Relaxed structures from a DFT study of S at the coincidence interface of Ru(0001) with β-Si3N4(0001)

They can include metastable forms and reference structures, such as a clean host or a free molecule. Learned potentials proposed many of the starting structures, and made any amorphous part.

A periodic cell (N96Ru149SSi72), relaxed in r2SCAN with the first 67 atoms held:
318
Lattice="13.5215 0 0 -6.7608 11.71 0 0 0 24.551" pbc="T T T"
Ru 2.24 0.791 0.638
Ru 4.955 5.45 0.638
Ru -3.128 5.488 0.618
Ru -0.438 5.472 0.638
Ru 6.314 7.772 0.618
Ru -3.189 10.163 0.618
Ru 4.944 0.763 0.735
Ru -0.457 0.888 0.662
Ru -1.814 3.144 0.735
Ru 6.22 3.066 0.662
Ru 9.002 3.11 0.68
Ru 7.588 5.405 0.707
Ru -1.715 7.775 0.707
Ru 0.995 7.759 0.662
Ru 3.627 7.806 0.735
Ru -0.434 10.147 0.68
Ru -5.877 10.243 0.707
Ru 4.95 10.166 0.68
Ru 7.614 0.785 0.839
Ru 10.392 0.82 0.839
Ru 3.578 3.05 0.823
Ru 0.849 3.183 0.823
Ru 2.329 5.48 0.823
Ru -4.508 7.808 0.788
Ru 2.273 10.108 0.839
N 11.282 1.07 21.818
N 2.063 1.39 21.819
N 6.953 1.432 21.818
N 4.525 4.998 21.819
N 0.169 5.326 21.819
N 8.827 5.316 21.804
N -2.257 8.893 21.804
N 2.044 9.211 21.818
N 6.948 9.215 21.804
Si 9.543 3.704 21.879
Si -1.563 5.524 21.944
Si 5.563 6.399 21.944
Si 5.194 9.401 21.879
Si -1.219 10.318 21.879
Si -4.003 11.5 21.944
N 4.497 0.027 22.009
Si 5.221 1.648 21.953
Si -1.186 2.462 21.953
N -2.228 3.9 22.009
Si 2.723 7.603 21.953
N 4.488 7.787 22.009
N 9.013 0.001 23.216
Si 10.805 0.17 23.215
Si 7.971 1.469 23.215
N 8.974 2.833 23.203
N 2.252 3.904 23.213
Si 8.375 6.158 23.232
N -4.508 7.808 23.184
Si -2.761 8.08 23.232
Si 7.904 9.185 23.232
Si 1.502 10.075 23.215
N -0.181 10.261 23.203
N 4.724 10.329 23.203
Si 1.597 2.174 23.281
Si 4.079 4.202 23.281
Si 1.082 5.337 23.281
N -0.166 2.264 23.372
N 4.882 2.631 23.372
N -2.109 6.414 23.38
N 6.606 6.427 23.38
N 2.041 6.818 23.372
N -4.501 10.583 23.38
Ru 10.342 3.921 2.739
Ru 4.985 8.603 2.738
Ru -1.804 10.902 2.738
Ru 0.916 1.54 2.777
Ru 3.596 1.508 2.808
Ru 6.29 1.571 2.788
Ru 11.736 1.579 2.788
Ru -0.494 3.941 2.808
Ru 2.254 3.905 2.826
Ru 4.971 3.928 2.779
Ru 7.651 3.891 2.765
Ru -1.824 6.234 2.845
Ru 0.876 6.247 2.778
Ru 9.013 6.204 2.758
Ru 3.659 6.265 2.81
Ru 6.312 6.271 2.844
Ru -3.116 8.609 2.758
Ru -0.431 8.589 2.766
Ru 2.259 8.567 2.786
Ru 7.626 8.613 2.758
Ru -4.486 10.919 2.845
Ru 6.301 10.948 2.765
Ru 8.994 1.583 2.864
Ru 0.895 10.903 2.863
Ru 3.634 10.941 2.863
Ru 2.248 0.778 4.919
Ru 4.962 0.771 4.936
Ru 7.649 0.779 4.934
Ru 10.369 0.794 4.933
Ru 13.064 0.778 4.928
Ru 0.887 3.115 4.926
Ru 3.618 3.119 4.927
Ru 6.316 3.12 4.928
Ru 9.017 3.145 4.923
Ru 11.707 3.124 4.937
Ru -0.453 5.472 4.92
Ru 2.252 5.48 4.927
Ru 4.965 5.463 4.921
Ru 7.667 5.459 4.909
Ru 10.357 5.455 4.926
Ru -4.508 7.808 4.908
Ru -1.802 7.816 4.906
Ru 0.899 7.814 4.927
Ru 3.61 7.818 4.936
Ru 6.304 7.819 4.925
Ru -3.144 10.147 4.925
Ru -0.472 10.143 4.924
Ru 2.262 10.139 4.934
Ru 4.973 10.134 4.923
Ru 7.651 10.149 4.908
Ru 9.023 6.267 7.05
Ru -3.172 8.587 7.05
Ru 7.676 8.575 7.049
Ru 11.737 1.55 7.091
Ru 0.903 1.552 7.073
Ru 3.608 1.576 7.085
Ru 6.317 1.584 7.091
Ru 9.023 1.565 7.095
Ru -0.44 3.899 7.085
Ru 2.254 3.905 7.062
Ru 4.968 3.911 7.072
Ru 7.681 3.9 7.07
Ru 10.38 3.889 7.072
Ru 3.596 6.244 7.083
Ru 6.316 6.243 7.088
Ru -1.798 6.254 7.086
Ru 0.892 6.254 7.074
Ru -0.454 8.607 7.071
Ru 2.235 8.584 7.09
Ru 4.94 8.588 7.072
Ru -4.511 10.932 7.086
Ru -1.794 10.95 7.073
Ru 0.898 10.937 7.091
Ru 3.606 10.926 7.093
Ru 6.298 10.921 7.067
Ru 13.082 0.737 9.234
Ru 2.244 0.799 9.176
Ru 7.665 0.797 9.222
Ru 10.377 0.772 9.222
Ru 4.958 0.869 9.209
Ru -1.729 3.08 9.209
Ru 0.893 3.066 9.226
Ru 3.664 3.147 9.226
Ru 9.036 3.119 9.219
Ru 6.342 3.157 9.232
Ru -0.433 5.466 9.179
Ru 2.205 5.506 9.223
Ru 4.948 5.45 9.177
Ru 7.73 5.455 9.156
Ru 10.354 5.465 9.154
Ru -4.508 7.808 9.238
Ru 0.859 7.823 9.232
Ru 3.531 7.766 9.209
Ru 6.316 7.818 9.153
Ru -1.827 7.871 9.156
Ru -3.148 10.14 9.154
Ru 2.239 10.146 9.221
Ru 4.944 10.135 9.219
Ru 7.619 10.098 9.155
Ru -0.457 10.171 9.218
S 2.257 3.904 11.022
Ru -1.849 6.29 11.124
Ru 6.373 6.267 11.123
Ru -4.521 10.872 11.122
Ru 10.572 3.911 11.237
Ru 4.864 8.41 11.238
Ru -1.909 11.101 11.238
Ru 11.727 1.41 11.293
Ru 9.043 1.509 11.274
Ru 6.436 1.647 11.293
Ru 7.665 4.006 11.336
Ru 9.047 6.184 11.309
Ru -0.539 8.545 11.332
Ru -3.114 8.648 11.31
Ru 7.591 8.595 11.309
Ru 2.122 8.658 11.293
Ru 3.545 10.937 11.272
Ru 6.4 10.878 11.332
Ru 0.935 10.981 11.272
Ru 0.921 1.42 11.373
Ru 3.522 1.719 11.415
Ru -0.261 3.91 11.42
Ru 5.075 3.99 11.373
Ru 3.506 6.093 11.416
Ru 0.768 6.31 11.37
N 2.105 1.397 13.224
N 4.5 5.029 13.224
N 0.157 5.288 13.223
N 8.666 5.29 13.221
N -2.156 8.766 13.223
N 7.007 9.368 13.222
N 11.311 1.22 13.319
N 6.812 1.38 13.318
Si 5.097 1.555 13.326
Si -1.201 2.618 13.324
Si 9.375 3.726 13.298
Si -1.577 5.583 13.291
Si 5.623 6.382 13.29
Si 2.866 7.541 13.326
N 2.163 9.114 13.32
Si 5.298 9.536 13.299
Si -1.154 10.16 13.299
Si -4.046 11.458 13.291
N 11.138 3.976 13.363
N 4.634 7.883 13.364
N -2.251 11.563 13.364
N 9.014 0.001 14.545
Si 10.767 0.258 14.623
Si 7.916 1.391 14.623
Si 1.572 2.301 14.626
N 2.254 3.905 14.57
Si 3.983 4.116 14.626
Si 1.206 5.296 14.626
Si 8.278 6.207 14.639
N -4.508 7.807 14.577
Si -2.754 7.97 14.639
Si 7.995 9.245 14.639
Si 1.6 10.065 14.624
N -0.176 2.517 14.727
N 4.671 2.494 14.727
N 8.93 2.833 14.699
N -2.043 6.392 14.747
N 6.555 6.382 14.747
N 2.266 6.703 14.728
N -0.157 10.222 14.699
N 4.747 10.368 14.699
N -4.513 10.65 14.747
N 4.518 0.002 16.111
N 11.267 1.058 16.112
N 2.022 1.429 16.102
N 6.973 1.424 16.112
Si 5.221 1.624 16.143
Si -1.206 2.474 16.142
Si 9.497 3.711 16.112
N 11.263 3.894 16.111
N 4.513 4.942 16.102
N 0.225 5.343 16.102
N 8.782 5.33 16.089
Si -1.534 5.509 16.147
Si 5.537 6.382 16.147
Si 2.744 7.615 16.143
N 4.5 7.817 16.111
N -2.246 8.846 16.089
N 2.042 9.232 16.113
N 6.984 9.248 16.089
Si 5.224 9.438 16.112
Si -1.201 10.274 16.113
Si -4.004 11.532 16.147
N 9.014 0.001 17.528
Si 10.771 0.195 17.536
Si 7.967 1.426 17.537
Si 1.539 2.289 17.541
N 2.253 3.905 17.535
Si 4.009 4.094 17.541
Si 1.211 5.331 17.541
Si 8.297 6.192 17.527
N -4.508 7.808 17.517
Si -2.75 7.995 17.528
Si 7.973 9.237 17.528
Si 1.542 10.092 17.537
N -0.221 2.46 17.582
N 4.741 2.485 17.582
N 8.995 2.868 17.55
N -2.018 6.382 17.579
N 6.534 6.364 17.579
N 2.239 6.769 17.582
N -0.22 10.262 17.551
N 4.745 10.294 17.551
N -4.518 10.677 17.579
N 4.504 0.003 19.029
N 11.286 1.036 18.98
N 2.016 1.422 18.985
N 6.981 1.451 18.98
Si 5.22 1.621 19.026
Si -1.209 2.477 19.026
Si 9.512 3.715 18.987
N -2.252 3.905 19.029
N 4.521 4.941 18.985
N 8.775 5.326 18.966
N 0.221 5.351 18.985
Si -1.539 5.521 19.023
Si 5.548 6.38 19.023
Si 2.747 7.616 19.027
N 4.506 7.805 19.029
N -2.24 8.843 18.967
N 2.013 9.226 18.98
N 6.983 9.255 18.966
Si 5.22 9.422 18.987
Si -1.213 10.286 18.987
Si -4.012 11.523 19.023
N 9.013 0.001 20.439
Si 10.776 0.181 20.407
Si 7.976 1.438 20.407
Si 1.538 2.287 20.419
N 9.018 2.868 20.419
N 2.252 3.905 20.445
Si 4.011 4.095 20.419
Si 1.209 5.332 20.419
Si 8.297 6.195 20.396
N -4.508 7.808 20.417
Si -2.753 7.994 20.396
Si 7.975 9.235 20.396
Si 1.528 10.094 20.407
N -0.232 10.281 20.419
N 4.733 10.274 20.419
N -0.217 2.463 20.471
N 4.736 2.486 20.471
N -2.031 6.383 20.468
N 6.54 6.375 20.468
N 2.239 6.764 20.471
N -4.513 10.666 20.467

A periodic cell (N96Ru149SSi72), relaxed in r2SCAN with the first 67 atoms held:
318
Lattice="13.5215 0 0 -6.7608 11.71 0 0 0 24.551" pbc="T T T"
Ru 2.24 0.791 0.638
Ru 4.955 5.45 0.638
Ru -3.128 5.488 0.618
Ru -0.438 5.472 0.638
Ru 6.314 7.772 0.618
Ru -3.189 10.163 0.618
Ru 4.944 0.763 0.735
Ru -0.457 0.888 0.662
Ru -1.814 3.144 0.735
Ru 6.22 3.066 0.662
Ru 9.002 3.11 0.68
Ru 7.588 5.405 0.707
Ru -1.715 7.775 0.707
Ru 0.995 7.759 0.662
Ru 3.627 7.806 0.735
Ru -0.434 10.147 0.68
Ru -5.877 10.243 0.707
Ru 4.95 10.166 0.68
Ru 7.614 0.785 0.839
Ru 10.392 0.82 0.839
Ru 3.578 3.05 0.823
Ru 0.849 3.183 0.823
Ru 2.329 5.48 0.823
Ru -4.508 7.808 0.788
Ru 2.273 10.108 0.839
N 11.282 1.07 21.818
N 2.063 1.39 21.819
N 6.953 1.432 21.818
N 4.525 4.998 21.819
N 0.169 5.326 21.819
N 8.827 5.316 21.804
N -2.257 8.893 21.804
N 2.044 9.211 21.818
N 6.948 9.215 21.804
Si 9.543 3.704 21.879
Si -1.563 5.524 21.944
Si 5.563 6.399 21.944
Si 5.194 9.401 21.879
Si -1.219 10.318 21.879
Si -4.003 11.5 21.944
N 4.497 0.027 22.009
Si 5.221 1.648 21.953
Si -1.186 2.462 21.953
N -2.228 3.9 22.009
Si 2.723 7.603 21.953
N 4.488 7.787 22.009
N 9.013 0.001 23.216
Si 10.805 0.17 23.215
Si 7.971 1.469 23.215
N 8.974 2.833 23.203
N 2.252 3.904 23.213
Si 8.375 6.158 23.232
N -4.508 7.808 23.184
Si -2.761 8.08 23.232
Si 7.904 9.185 23.232
Si 1.502 10.075 23.215
N -0.181 10.261 23.203
N 4.724 10.329 23.203
Si 1.597 2.174 23.281
Si 4.079 4.202 23.281
Si 1.082 5.337 23.281
N -0.166 2.264 23.372
N 4.882 2.631 23.372
N -2.109 6.414 23.38
N 6.606 6.427 23.38
N 2.041 6.818 23.372
N -4.501 10.583 23.38
Ru 10.341 3.92 2.737
Ru 4.983 8.601 2.735
Ru -1.806 10.897 2.736
Ru 0.912 1.539 2.777
Ru 3.592 1.504 2.803
Ru 6.287 1.567 2.785
Ru 11.733 1.576 2.788
Ru -0.496 3.937 2.809
Ru 2.249 3.904 2.818
Ru 4.964 3.923 2.778
Ru 7.646 3.888 2.769
Ru -1.831 6.232 2.846
Ru 0.874 6.243 2.779
Ru 9.012 6.201 2.757
Ru 3.654 6.263 2.808
Ru 6.309 6.269 2.841
Ru -3.118 8.605 2.759
Ru -0.434 8.585 2.764
Ru 2.256 8.566 2.786
Ru 7.623 8.611 2.755
Ru -4.49 10.912 2.842
Ru 6.3 10.944 2.764
Ru 8.993 1.579 2.863
Ru 0.893 10.899 2.861
Ru 3.631 10.938 2.863
Ru 2.243 0.77 4.908
Ru 4.952 0.761 4.929
Ru 7.646 0.773 4.931
Ru 10.365 0.787 4.933
Ru 13.063 0.776 4.926
Ru 0.879 3.11 4.922
Ru 3.603 3.107 4.919
Ru 6.3 3.114 4.923
Ru 9.011 3.137 4.919
Ru 11.701 3.118 4.936
Ru 10.351 5.446 4.933
Ru -0.46 5.465 4.913
Ru 2.245 5.477 4.924
Ru 4.954 5.461 4.908
Ru 7.66 5.452 4.902
Ru -1.806 7.809 4.908
Ru 0.896 7.802 4.928
Ru 3.603 7.812 4.935
Ru 6.297 7.817 4.92
Ru 9.007 7.804 4.902
Ru -3.149 10.138 4.923
Ru -0.475 10.135 4.925
Ru 2.257 10.131 4.933
Ru 4.969 10.131 4.923
Ru 7.647 10.141 4.906
Ru 2.239 3.898 7.036
Ru 9.02 6.252 7.035
Ru -3.182 8.571 7.048
Ru 11.731 1.535 7.09
Ru 0.893 1.554 7.09
Ru 3.598 1.571 7.088
Ru 6.304 1.553 7.059
Ru 9.012 1.554 7.089
Ru -0.446 3.881 7.093
Ru 4.921 3.904 7.055
Ru 7.665 3.887 7.06
Ru 10.363 3.884 7.074
Ru -1.816 6.239 7.093
Ru 0.897 6.24 7.09
Ru 3.58 6.235 7.09
Ru 6.298 6.238 7.064
Ru -0.462 8.589 7.068
Ru 2.226 8.571 7.092
Ru 4.934 8.585 7.07
Ru 7.667 8.564 7.054
Ru -4.521 10.915 7.082
Ru -1.805 10.934 7.069
Ru 0.89 10.93 7.085
Ru 3.6 10.915 7.089
Ru 6.298 10.915 7.07
Ru 4.915 5.443 9.15
Ru 7.729 5.454 9.12
Ru 6.308 7.801 9.144
Ru 13.09 0.73 9.249
Ru 2.243 0.788 9.163
Ru 4.953 0.838 9.197
Ru 7.67 0.784 9.218
Ru 10.374 0.754 9.214
Ru -1.756 3.067 9.206
Ru 3.602 3.13 9.244
Ru 6.255 3.127 9.162
Ru 9.019 3.1 9.205
Ru -0.438 5.447 9.161
Ru 10.329 5.438 9.189
Ru 0.847 7.798 9.246
Ru 3.531 7.769 9.214
Ru 8.998 7.776 9.239
Ru -1.84 7.852 9.156
Ru -3.16 10.116 9.158
Ru -0.453 10.149 9.21
Ru 2.226 10.137 9.212
Ru 4.941 10.14 9.214
Ru 7.617 10.082 9.159
Ru 0.891 3.081 9.252
Ru 2.213 5.477 9.261
S 7.237 4.008 11.04
Ru -1.846 6.27 11.118
Ru 6.351 6.261 11.117
Ru -4.519 10.871 11.119
Ru 2.236 3.9 11.249
Ru 4.902 8.452 11.224
Ru -1.874 11.054 11.214
Ru 11.724 1.406 11.29
Ru 9.075 1.468 11.277
Ru 6.433 1.634 11.273
Ru 10.547 3.885 11.259
Ru 0.818 6.211 11.349
Ru -3.144 8.586 11.311
Ru -0.566 8.562 11.334
Ru 2.121 8.642 11.284
Ru 7.586 8.575 11.318
Ru 6.387 10.844 11.337
Ru 3.522 10.927 11.265
Ru 0.919 10.97 11.268
Ru 0.969 1.497 11.357
Ru 3.546 1.653 11.375
Ru -0.359 3.881 11.36
Ru 4.881 3.981 11.382
Ru 9.053 6.148 11.374
Ru 3.528 6.174 11.382
N 2.117 1.407 13.22
N 4.521 5.057 13.236
N 0.188 5.326 13.224
N -2.129 8.778 13.222
N 7.019 9.385 13.227
N 11.339 1.218 13.326
N 6.846 1.433 13.312
Si 5.132 1.574 13.322
Si -1.169 2.601 13.332
Si 9.453 3.805 13.344
N 8.829 5.376 13.316
Si -1.541 5.612 13.295
Si 5.653 6.409 13.299
Si 2.883 7.577 13.334
N 2.179 9.144 13.32
Si 5.308 9.552 13.31
Si -1.131 10.177 13.305
Si -4.026 11.47 13.281
N -2.302 3.987 13.369
N 4.651 7.9 13.363
N -2.229 11.583 13.352
N 2.274 3.922 14.529
N 9.031 0.027 14.551
Si 10.782 0.272 14.63
Si 7.941 1.425 14.618
Si 1.595 2.311 14.626
Si 4.008 4.134 14.625
Si 1.227 5.323 14.624
N -4.481 7.857 14.609
Si -2.727 7.995 14.645
Si 8.014 9.276 14.646
Si 1.617 10.089 14.627
N -0.149 2.524 14.733
N 4.684 2.508 14.721
N 8.958 2.868 14.703
Si 8.333 6.248 14.674
N 2.288 6.724 14.728
N -0.14 10.243 14.707
N 4.757 10.38 14.709
N -4.497 10.68 14.745
N -2.008 6.419 14.753
N 6.591 6.401 14.754
N 4.538 0.02 16.111
N 11.284 1.073 16.117
N 2.046 1.45 16.103
N 6.992 1.45 16.107
Si 5.241 1.641 16.139
Si -1.189 2.49 16.145
Si 9.513 3.737 16.128
N -2.24 3.912 16.116
N 4.531 4.955 16.102
N 0.247 5.353 16.099
N 8.805 5.355 16.125
Si -1.514 5.527 16.148
Si 5.561 6.397 16.148
Si 2.762 7.633 16.147
N 4.519 7.83 16.114
N -2.224 8.866 16.098
N 2.058 9.249 16.115
N 6.997 9.272 16.093
Si 5.239 9.452 16.119
Si -1.183 10.292 16.119
Si -3.983 11.551 16.147
N 9.026 0.015 17.53
Si 10.783 0.208 17.539
Si 7.98 1.44 17.536
Si 1.553 2.302 17.543
N 2.268 3.917 17.526
Si 4.025 4.106 17.54
Si 1.225 5.343 17.541
N -4.495 7.824 17.532
Si -2.737 8.009 17.531
Si 7.986 9.253 17.531
Si 1.556 10.106 17.541
N -0.207 2.471 17.586
N 4.755 2.497 17.58
N 9.009 2.88 17.557
Si 8.309 6.208 17.55
N -2 6.397 17.581
N 6.545 6.378 17.589
N 2.251 6.782 17.582
N -0.206 10.278 17.558
N 4.753 10.306 17.555
N -4.505 10.693 17.577
N 4.513 0.012 19.029
N 11.295 1.045 18.984
N 2.026 1.432 18.986
N 6.989 1.46 18.978
Si 5.229 1.629 19.024
Si -1.2 2.485 19.028
Si 9.521 3.724 18.994
N -2.243 3.914 19.032
N 4.528 4.949 18.987
N 8.784 5.334 18.981
N 0.231 5.357 18.982
Si -1.529 5.529 19.023
Si 5.554 6.389 19.027
Si 2.754 7.625 19.029
N 4.512 7.814 19.032
N -2.23 8.852 18.972
N 2.021 9.234 18.983
N 6.99 9.266 18.967
Si 5.227 9.431 18.989
Si -1.204 10.295 18.99
Si -4.003 11.532 19.024
N 9.017 0.005 20.44
Si 10.78 0.185 20.407
Si 7.979 1.441 20.407
Si 1.542 2.291 20.42
N 9.022 2.869 20.42
N 2.256 3.908 20.444
Si 4.014 4.098 20.417
Si 1.212 5.335 20.419
Si 8.299 6.201 20.404
N -4.505 7.813 20.421
Si -2.749 7.997 20.396
Si 7.978 9.24 20.398
Si 1.531 10.098 20.41
N -0.227 10.287 20.423
N 4.736 10.279 20.42
N -0.213 2.467 20.474
N 4.74 2.49 20.47
N -2.025 6.387 20.468
N 6.543 6.38 20.472
N 2.242 6.768 20.47
N -4.509 10.671 20.465

A periodic cell (N96Ru149SSi72), relaxed in r2SCAN with the first 67 atoms held:
318
Lattice="13.5215 0 0 -6.7608 11.71 0 0 0 24.551" pbc="T T T"
Ru 2.24 0.791 0.638
Ru 4.955 5.45 0.638
Ru -3.128 5.488 0.618
Ru -0.438 5.472 0.638
Ru 6.314 7.772 0.618
Ru -3.189 10.163 0.618
Ru 4.944 0.763 0.735
Ru -0.457 0.888 0.662
Ru -1.814 3.144 0.735
Ru 6.22 3.066 0.662
Ru 9.002 3.11 0.68
Ru 7.588 5.405 0.707
Ru -1.715 7.775 0.707
Ru 0.995 7.759 0.662
Ru 3.627 7.806 0.735
Ru -0.434 10.147 0.68
Ru -5.877 10.243 0.707
Ru 4.95 10.166 0.68
Ru 7.614 0.785 0.839
Ru 10.392 0.82 0.839
Ru 3.578 3.05 0.823
Ru 0.849 3.183 0.823
Ru 2.329 5.48 0.823
Ru -4.508 7.808 0.788
Ru 2.273 10.108 0.839
N 11.282 1.07 21.818
N 2.063 1.39 21.819
N 6.953 1.432 21.818
N 4.525 4.998 21.819
N 0.169 5.326 21.819
N 8.827 5.316 21.804
N -2.257 8.893 21.804
N 2.044 9.211 21.818
N 6.948 9.215 21.804
Si 9.543 3.704 21.879
Si -1.563 5.524 21.944
Si 5.563 6.399 21.944
Si 5.194 9.401 21.879
Si -1.219 10.318 21.879
Si -4.003 11.5 21.944
N 4.497 0.027 22.009
Si 5.221 1.648 21.953
Si -1.186 2.462 21.953
N -2.228 3.9 22.009
Si 2.723 7.603 21.953
N 4.488 7.787 22.009
N 9.013 0.001 23.216
Si 10.805 0.17 23.215
Si 7.971 1.469 23.215
N 8.974 2.833 23.203
N 2.252 3.904 23.213
Si 8.375 6.158 23.232
N -4.508 7.808 23.184
Si -2.761 8.08 23.232
Si 7.904 9.185 23.232
Si 1.502 10.075 23.215
N -0.181 10.261 23.203
N 4.724 10.329 23.203
Si 1.597 2.174 23.281
Si 4.079 4.202 23.281
Si 1.082 5.337 23.281
N -0.166 2.264 23.372
N 4.882 2.631 23.372
N -2.109 6.414 23.38
N 6.606 6.427 23.38
N 2.041 6.818 23.372
N -4.501 10.583 23.38
Ru 10.34 3.924 2.735
Ru 4.984 8.605 2.737
Ru -1.806 10.903 2.736
Ru 0.914 1.544 2.78
Ru 3.594 1.512 2.808
Ru 6.289 1.572 2.788
Ru 11.737 1.582 2.786
Ru -0.494 3.942 2.808
Ru 2.252 3.908 2.821
Ru 4.966 3.929 2.78
Ru 7.648 3.894 2.761
Ru -1.827 6.239 2.843
Ru 0.878 6.249 2.782
Ru 9.011 6.206 2.756
Ru 3.655 6.269 2.809
Ru 6.31 6.276 2.844
Ru -3.118 8.612 2.756
Ru -0.433 8.591 2.762
Ru 2.258 8.568 2.787
Ru 7.624 8.617 2.758
Ru -4.491 10.92 2.846
Ru 6.3 10.95 2.762
Ru 8.992 1.586 2.862
Ru 0.892 10.905 2.862
Ru 3.629 10.944 2.87
Ru 2.246 0.783 4.913
Ru 4.956 0.781 4.935
Ru 7.638 0.785 4.936
Ru 10.367 0.8 4.933
Ru 13.066 0.785 4.931
Ru 0.884 3.122 4.928
Ru 3.611 3.122 4.928
Ru 6.303 3.126 4.925
Ru 11.705 3.13 4.931
Ru 9.01 3.155 4.919
Ru -0.454 5.475 4.909
Ru 2.25 5.487 4.93
Ru 4.957 5.472 4.913
Ru 7.662 5.467 4.904
Ru 10.352 5.46 4.92
Ru -4.511 7.814 4.904
Ru -1.802 7.823 4.903
Ru 0.898 7.811 4.927
Ru 3.609 7.824 4.945
Ru 6.298 7.825 4.923
Ru -0.476 10.147 4.924
Ru 2.258 10.142 4.936
Ru 4.969 10.142 4.923
Ru -3.148 10.152 4.921
Ru 7.647 10.157 4.91
Ru 2.249 3.915 7.049
Ru 9.017 6.274 7.042
Ru -3.174 8.595 7.043
Ru 7.672 8.587 7.05
Ru 0.891 1.573 7.099
Ru 3.602 1.593 7.097
Ru 6.308 1.593 7.095
Ru 8.995 1.587 7.059
Ru 11.745 1.569 7.07
Ru -0.442 3.898 7.093
Ru 4.945 3.911 7.089
Ru 7.662 3.922 7.058
Ru 10.373 3.903 7.069
Ru -1.803 6.265 7.079
Ru 0.905 6.258 7.094
Ru 3.582 6.257 7.102
Ru 6.311 6.255 7.08
Ru -0.456 8.607 7.067
Ru 2.235 8.582 7.083
Ru 4.93 8.605 7.081
Ru -4.516 10.936 7.086
Ru 0.885 10.946 7.072
Ru 3.6 10.931 7.098
Ru 6.29 10.939 7.075
Ru -1.801 10.952 7.068
Ru 10.357 0.834 9.145
Ru 7.718 5.478 9.147
Ru 10.351 5.483 9.147
Ru 6.318 7.828 9.14
Ru -1.83 7.877 9.148
Ru 2.243 0.814 9.163
Ru 7.649 0.809 9.197
Ru 4.949 0.865 9.213
Ru -1.749 3.085 9.213
Ru 9.006 3.138 9.191
Ru 6.318 3.18 9.24
Ru -0.432 5.467 9.162
Ru 4.934 5.463 9.162
Ru -4.507 7.814 9.23
Ru 0.859 7.818 9.248
Ru 3.535 7.801 9.247
Ru -3.152 10.145 9.154
Ru 2.215 10.143 9.204
Ru 7.616 10.109 9.158
Ru -0.447 10.173 9.211
Ru 4.948 10.158 9.231
Ru 13.08 0.745 9.266
Ru 0.893 3.098 9.268
Ru 3.628 3.149 9.265
Ru 2.216 5.494 9.27
Ru -1.843 6.289 11.114
Ru 6.357 6.281 11.111
Ru -4.521 10.889 11.111
S 3.285 11.226 11.062
Ru 10.492 3.919 11.215
Ru 4.931 8.441 11.245
Ru -1.86 11.044 11.216
Ru 11.691 1.376 11.314
Ru 8.974 1.646 11.256
Ru 6.406 1.664 11.287
Ru 2.248 3.907 11.26
Ru 7.693 4.016 11.31
Ru 9.047 6.196 11.309
Ru -3.114 8.637 11.31
Ru -0.556 8.581 11.327
Ru 2.11 8.628 11.327
Ru 7.612 8.594 11.3
Ru 0.873 11.008 11.296
Ru 0.967 1.5 11.367
Ru 3.557 1.669 11.39
Ru -0.36 3.885 11.378
Ru 4.965 3.991 11.351
Ru 0.83 6.244 11.36
Ru 3.542 6.171 11.378
Ru 6.448 10.865 11.359
N 2.114 1.376 13.228
N 4.522 5.002 13.225
N 0.166 5.289 13.219
N 8.686 5.266 13.224
N -2.139 8.758 13.225
N 7.057 9.337 13.236
N 11.375 1.184 13.337
N 6.823 1.34 13.322
Si 5.115 1.526 13.334
Si -1.183 2.595 13.329
Si 9.388 3.695 13.305
Si -1.571 5.572 13.28
Si 5.648 6.345 13.288
Si 2.883 7.531 13.348
N 2.146 9.072 13.338
Si 5.356 9.475 13.327
Si -1.137 10.153 13.313
Si -4.037 11.433 13.287
N 11.156 3.958 13.355
N 4.655 7.845 13.37
N -2.245 11.545 13.36
N 2.267 3.889 14.521
N 2.272 11.687 14.541
Si 10.787 0.229 14.618
Si 7.933 1.365 14.624
Si 1.584 2.282 14.624
Si 4.002 4.096 14.622
Si 1.213 5.285 14.621
Si 8.3 6.184 14.64
N -4.484 7.784 14.587
Si -2.732 7.955 14.639
Si 1.609 10.044 14.63
N -0.155 2.517 14.73
N 4.682 2.474 14.726
N 8.946 2.808 14.709
N -2.028 6.375 14.744
N 6.575 6.357 14.748
N 2.289 6.673 14.738
Si 8.027 9.221 14.656
N -0.146 10.212 14.714
N 4.762 10.333 14.692
N -4.495 10.634 14.753
N 11.284 1.035 16.109
N 2.035 1.419 16.102
N 6.986 1.408 16.113
Si 5.236 1.61 16.145
Si -1.194 2.457 16.14
Si 9.509 3.694 16.118
N 11.274 3.877 16.11
N 4.524 4.924 16.098
N 0.237 5.327 16.099
N 8.796 5.312 16.094
Si -1.524 5.493 16.144
Si 5.551 6.365 16.145
Si 2.756 7.598 16.15
N 4.513 7.798 16.115
N -2.232 8.832 16.091
N 2.053 9.215 16.121
N 6.998 9.23 16.095
Si 5.237 9.419 16.117
Si -1.191 10.261 16.12
N -2.23 11.7 16.116
Si -3.99 11.52 16.15
Si 10.781 0.183 17.535
Si 7.977 1.414 17.54
Si 1.546 2.278 17.54
N 2.262 3.894 17.523
Si 4.019 4.082 17.539
Si 1.219 5.32 17.541
Si 8.306 6.18 17.529
N -4.498 7.796 17.521
Si -2.74 7.982 17.528
Si 7.983 9.226 17.535
Si 1.552 10.081 17.541
N 4.754 10.281 17.549
N 2.263 11.699 17.529
N -0.212 2.448 17.582
N 4.751 2.474 17.581
N 9.005 2.854 17.557
N -2.008 6.37 17.576
N 6.543 6.35 17.579
N 2.247 6.757 17.588
N -0.211 10.252 17.558
N -4.51 10.668 17.583
N 11.292 1.028 18.978
N 2.022 1.417 18.986
N 6.987 1.444 18.981
Si 5.226 1.614 19.028
Si -1.203 2.469 19.025
Si 9.518 3.708 18.99
N -2.246 3.898 19.029
N 4.526 4.933 18.982
N 0.227 5.342 18.984
N 8.782 5.318 18.97
Si -1.533 5.513 19.023
Si 5.554 6.372 19.022
Si 2.753 7.609 19.03
N 4.511 7.797 19.03
N -2.233 8.835 18.966
N 2.019 9.218 18.985
N 6.989 9.247 18.969
Si 5.226 9.414 18.989
Si -1.208 10.279 18.99
Si -4.006 11.517 19.026
N -2.251 11.706 19.031
Si 10.779 0.178 20.407
Si 7.979 1.434 20.409
Si 1.54 2.284 20.418
N 9.021 2.863 20.421
N 2.255 3.901 20.442
Si 4.014 4.092 20.418
Si 1.211 5.328 20.42
Si 8.299 6.192 20.396
N -4.505 7.805 20.418
Si -2.75 7.99 20.397
Si 7.978 9.231 20.4
Si 1.53 10.091 20.408
N -0.229 10.278 20.421
N 4.735 10.271 20.417
N 2.255 11.708 20.44
N -0.215 2.459 20.471
N 4.739 2.483 20.469
N -2.028 6.379 20.465
N 6.542 6.371 20.467
N 2.242 6.76 20.473
N -4.51 10.663 20.469
